Relaxed structures from a DFT study of the aqueous cleavage of the Sn-O bond of Sn(CH3)(OH)2-OSn(OH)2CH3 (a cluster model of a tin-oxo resist) by acetic acid; 3 further explicit waters

They can include metastable forms and fragments. Learned potentials proposed many of the starting structures.

The reactants' complex (4 C, 20 H, 10 O and 2 Sn atoms, singlet), relaxed in B3LYP-D4 in a continuum of water:
36
pbc="F F F"
C 2.83 -0.357 2.799
Sn 1.148 -0.365 1.513
O -0.34 -1.671 1.631
O -0.099 0.926 2.908
O 0.985 1.121 0.187
Sn -0.293 1.348 -1.33
C -0.649 3.382 -1.805
O -1.954 0.383 -0.717
O 0.467 0.278 -2.84
O -1.435 -2.388 -0.754
C -0.788 -2.705 -1.791
C -1.519 -3.367 -2.938
O 0.45 -2.45 -1.952
O -2.519 1.04 1.844
O 0.919 3.267 1.871
O 2.013 -1.669 -0.087
H 3.09 0.691 2.998
H 3.656 -0.88 2.3
H 2.549 -0.868 3.73
H -0.67 -1.935 0.733
H -1.046 0.952 2.566
H -1.293 3.422 -2.694
H 0.32 3.86 -2.001
H -1.144 3.845 -0.941
H -1.818 -0.592 -0.723
H 2.76 -1.263 -0.558
H 0.545 -0.667 -2.593
H -0.868 -4.079 -3.464
H -2.436 -3.865 -2.594
H -1.802 -2.578 -3.656
H -3.13 0.376 2.196
H 0.229 1.854 2.805
H 1.812 3.54 2.127
H 1.045 2.608 1.142
H -2.356 0.773 0.898
H 1.342 -1.967 -0.81

The products' complex (4 C, 20 H, 10 O and 2 Sn atoms, singlet), relaxed in B3LYP-D4 in a continuum of water:
36
pbc="F F F"
C -1.391 0.357 -4.15
Sn -0.022 0.464 -2.523
O -1.865 -0.424 -1.2
O -0.143 1.91 -1.106
O 0.983 -1.131 -1.835
Sn 0.705 -0.538 1.895
C 0.717 -0.888 3.987
O 1.436 1.074 0.986
O 0.296 -2.072 0.635
O -1.323 0.014 1.412
C -1.839 1.063 2.003
C -3.189 1.489 1.487
O -1.244 1.668 2.9
O 3.482 -1.012 -0.88
O 2.921 -1.183 1.699
O 1.74 1.199 -3.262
H -0.865 0.647 -5.068
H -1.76 -0.675 -4.219
H -2.221 1.046 -3.941
H -2.008 -1.372 -1.349
H -1.042 1.996 -0.751
H 1.27 -1.818 4.173
H 1.212 -0.036 4.471
H -0.324 -0.974 4.322
H 0.829 1.395 0.274
H 3.195 -1.141 0.729
H 0.961 -2.773 0.723
H -3.648 2.228 2.156
H -3.051 1.941 0.491
H -3.848 0.618 1.364
H 2.574 -0.995 -1.299
H -1.714 -0.322 -0.225
H 3.116 -2.084 2.003
H 3.867 -0.144 -1.075
H 0.602 -1.496 -0.998
H 1.589 1.97 -3.829

An intermediate (4 C, 20 H, 10 O and 2 Sn atoms, singlet), relaxed in B3LYP-D4 in a continuum of water:
36
pbc="F F F"
C 0.435 -2.464 -3.214
Sn -0.531 -1.489 -1.593
O -1.557 -2.476 -0.151
O 1.268 -2.244 -0.24
O 0.081 0.336 -1.047
Sn -0.864 1.734 0.015
C -0.547 3.794 -0.385
O -2.166 0.868 1.26
O -2.625 1.595 -1.431
O -0.085 0.186 2.955
C 0.85 0.899 2.527
C 2.204 0.872 3.192
O 0.745 1.666 1.497
O 2.717 0.067 -0.574
O -0.073 -2.492 2.117
O -2.277 -0.71 -2.442
H 1.463 -2.082 -3.275
H -0.122 -2.245 -4.134
H 0.439 -3.542 -3.006
H -2.496 -2.229 -0.177
H 0.966 -2.33 0.702
H -1.156 4.086 -1.249
H 0.523 3.928 -0.594
H -0.837 4.36 0.51
H -1.62 0.526 2.003
H -2.585 2.257 -2.14
H -2.589 0.673 -1.889
H 2.133 0.487 4.217
H 2.851 0.197 2.607
H 2.666 1.869 3.182
H 1.775 0.333 -0.749
H 1.957 -1.535 -0.245
H -0.786 -2.487 1.432
H -0.083 -1.587 2.492
H 2.948 0.511 0.256
H -3.022 -1.332 -2.43

An intermediate (4 C, 20 H, 10 O and 2 Sn atoms, singlet), relaxed in B3LYP-D4 in a continuum of water:
36
pbc="F F F"
C 2.674 -2.027 -3.066
Sn 1.788 -0.629 -1.733
O -0.297 -1.095 -2.675
O 1.209 1.273 -2.043
O 0.758 -1.115 -0.015
Sn -0.961 -0.003 0.876
C -0.719 -0.874 2.795
O -0.125 1.754 0.374
O -1.946 -0.756 -0.717
O -3.979 1.011 -0.388
C -3.789 1.406 0.779
C -4.785 2.306 1.471
O -2.752 1.088 1.485
O 2.513 1.888 1.339
O 2.887 -1.592 1.664
O 3.348 -0.03 -0.507
H 3.757 -1.852 -3.064
H 2.437 -3.031 -2.691
H 2.244 -1.871 -4.064
H -0.376 -2.004 -3.006
H 0.559 1.33 -2.762
H 0.289 -1.299 2.866
H -0.868 -0.081 3.54
H -1.483 -1.655 2.908
H 0.287 1.693 -0.52
H 2.834 -1.045 2.462
H -2.761 -0.206 -0.813
H -4.29 3.253 1.739
H -5.651 2.508 0.83
H -5.115 1.834 2.41
H 2.888 1.254 0.688
H -1.026 -0.978 -1.977
H 3.29 -1.005 0.977
H 1.556 1.897 1.113
H 1.406 -1.355 0.697
H 4.198 0.008 -0.973

An intermediate (4 C, 20 H, 10 O and 2 Sn atoms, singlet), relaxed in B3LYP-D4 in a continuum of water:
36
pbc="F F F"
C 0.777 -3.02 -2.371
Sn 0.898 -1.015 -1.677
O 0.872 0.708 -2.727
O 2.923 -0.754 -1.27
O 0.466 -0.615 0.297
Sn -1.225 -0.258 1.672
C -0.329 -1.462 3.187
O -2.311 -1.368 0.333
O -2.845 0.488 2.687
O -1.34 1.6 0.43
C -0.476 2.27 1.104
C -0.073 3.634 0.644
O 0.031 1.719 2.117
O 2.953 -0.189 1.335
O -1.347 -0.83 -1.991
O -1.551 1.895 -2.331
H 1.766 -3.486 -2.272
H 0.032 -3.538 -1.752
H 0.454 -3 -3.421
H 1.765 1.087 -2.762
H -3.263 -1.227 0.458
H -0.323 -2.504 2.84
H -0.923 -1.366 4.106
H 0.697 -1.109 3.351
H -1.824 -1.071 -1.128
H 1.311 -0.479 0.801
H 3.425 -1.548 -1.513
H 0.636 3.508 -0.192
H -0.944 4.184 0.263
H 0.422 4.191 1.449
H 3.296 -0.928 1.86
H -3.332 1.14 2.159
H 3.155 -0.422 0.387
H -1.607 0.105 -2.183
H -0.607 1.702 -2.537
H -1.559 1.959 -1.352

A reactant or product on its own (2 C, 10 H, 5 O and 2 Sn atoms, singlet), relaxed in B3LYP-D4 in a continuum of water:
19
pbc="F F F"
C 0.478 3.279 -1.339
Sn 0.606 1.478 -0.224
O 2.333 0.437 -0.178
O 0.247 1.536 1.766
O -0.559 -0.029 -0.794
Sn -0.592 -1.748 0.231
C -1.932 -3.265 -0.394
O 1.352 -2.274 0.199
O -0.909 -1.1 2.112
H 0.717 3.039 -2.384
H 1.204 3.986 -0.918
H -0.548 3.657 -1.242
H 3.039 0.895 0.306
H -0.329 2.275 2.018
H -1.854 -4.095 0.322
H -2.945 -2.843 -0.394
H -1.639 -3.589 -1.401
H 1.882 -1.45 0.131
H -0.551 -0.188 2.183

A reactant or product on its own (3 C, 8 H, 4 O and 1 Sn atoms, singlet), relaxed in B3LYP-D4 in a continuum of water:
16
pbc="F F F"
C 0.732 2.842 0.669
C 0.35 1.394 0.806
O 0.162 0.836 1.888
O 0.221 0.752 -0.338
Sn -0.322 -1.251 -0.226
C -0.434 -2.02 -2.192
O -2.064 -1.239 0.751
O 1.075 -2.089 0.929
H 1.66 2.923 0.083
H -0.057 3.371 0.112
H 0.866 3.303 1.655
H -0.646 -3.095 -2.124
H 0.533 -1.839 -2.679
H -1.244 -1.491 -2.711
H -1.98 -0.784 1.606
H 1.148 -1.613 1.773

A reactant or product on its own (1 C, 6 H, 3 O and 1 Sn atoms, singlet), relaxed in B3LYP-D4 in a continuum of water:
11
pbc="F F F"
C -1.02 -0.806 1.449
Sn 0.086 0.076 -0.125
O -0.902 0.075 -1.875
O 0.564 1.996 0.223
O 1.826 -0.865 -0.48
H -1.394 -1.777 1.099
H -1.852 -0.135 1.7
H -0.347 -0.932 2.307
H -0.395 0.515 -2.578
H 1.148 2.353 -0.467
H 2.287 -0.5 -1.253
